Relaxed structures: Fm-3m CaF2(111) on C2/m ZnV2O6(001)

5 cells of CaF2(111) on 4 of ZnV2O6(001), with [1-21] along [130]; the film is strained by +5.0% and −3.8% in the plane and −0.1% along its normal. The learned potential PET-MAD placed the film on the substrate, for up to three pairs of terminations. DFT then relaxed up to 6 Å on each side of the interface, with the rest of the substrate held and the rest of the film rigid, and the same atoms of each slab alone.

The strained slab of Fm-3m CaF2(111) alone (30 Ca and 60 F atoms), relaxed in r2SCAN+rVV10:
90
Lattice="-5.2432 4.6048 0 -3.4955 -9.2096 0 0 0 30.72" pbc="T T F"
F -5.957 -4.952 6.766
F -3.509 -2.191 6.765
F -7.354 -1.269 6.766
F -1.063 0.571 6.766
F -4.909 1.493 6.765
Ca -3.889 -4.315 7.563
Ca -7.734 -3.394 7.563
Ca -1.441 -1.553 7.563
Ca -5.286 -0.631 7.563
Ca -2.841 2.132 7.564
F -4.221 -6.481 8.349
F -1.773 -3.719 8.349
F -5.619 -2.798 8.349
F -3.172 -0.034 8.348
F -4.569 3.649 8.349
F -3.938 -4.267 9.884
F -7.783 -3.345 9.884
F -1.491 -1.503 9.884
F -5.337 -0.582 9.885
F -2.889 2.18 9.885
Ca -4.281 -6.423 10.671
Ca -1.835 -3.66 10.671
Ca -5.68 -2.739 10.671
Ca -3.233 0.024 10.671
Ca -4.631 3.708 10.671
F -6.022 -4.895 11.455
F -3.576 -2.133 11.455
F -7.421 -1.212 11.455
F -1.129 0.63 11.455
F -4.974 1.552 11.455
F -4.339 -6.367 13.008
F -1.893 -3.604 13.008
F -5.737 -2.683 13.008
F -3.291 0.079 13.008
F -4.689 3.763 13.008
Ca -2.227 -5.771 13.796
Ca -6.072 -4.85 13.796
Ca -3.625 -2.087 13.796
Ca -1.178 0.676 13.796
Ca -5.023 1.597 13.796
F -3.958 -4.253 14.582
F -7.803 -3.332 14.582
F -1.511 -1.49 14.582
F -5.356 -0.569 14.582
F -2.909 2.194 14.582
F -2.242 -5.753 16.139
F -6.087 -4.832 16.139
F -3.64 -2.069 16.139
F -1.193 0.693 16.139
F -5.038 1.614 16.139
Ca -3.974 -4.236 16.926
Ca -7.819 -3.315 16.926
Ca -1.528 -1.473 16.926
Ca -5.372 -0.552 16.926
Ca -2.926 2.211 16.926
F -4.308 -6.401 17.712
F -1.861 -3.639 17.712
F -5.706 -2.718 17.712
F -3.259 0.045 17.712
F -4.657 3.729 17.712
F -4.016 -4.193 19.273
F -7.861 -3.272 19.273
F -1.569 -1.43 19.273
F -5.414 -0.509 19.273
F -2.967 2.254 19.273
Ca -4.361 -6.349 20.062
Ca -1.914 -3.586 20.062
Ca -5.759 -2.665 20.062
Ca -3.312 0.098 20.062
Ca -4.711 3.781 20.062
F -2.253 -5.744 20.846
F -6.098 -4.823 20.846
F -3.651 -2.06 20.846
F -1.204 0.703 20.846
F -5.05 1.624 20.846
F -4.417 -6.289 22.382
F -1.97 -3.527 22.382
F -5.815 -2.606 22.382
F -3.368 0.157 22.382
F -4.767 3.841 22.382
Ca -2.305 -5.693 23.172
Ca -6.15 -4.772 23.172
Ca -3.703 -2.009 23.172
Ca -1.256 0.754 23.172
Ca -5.101 1.675 23.172
F -4.079 -4.133 23.982
F -7.924 -3.212 23.982
F -1.633 -1.37 23.982
F -5.478 -0.449 23.982
F -3.031 2.314 23.982
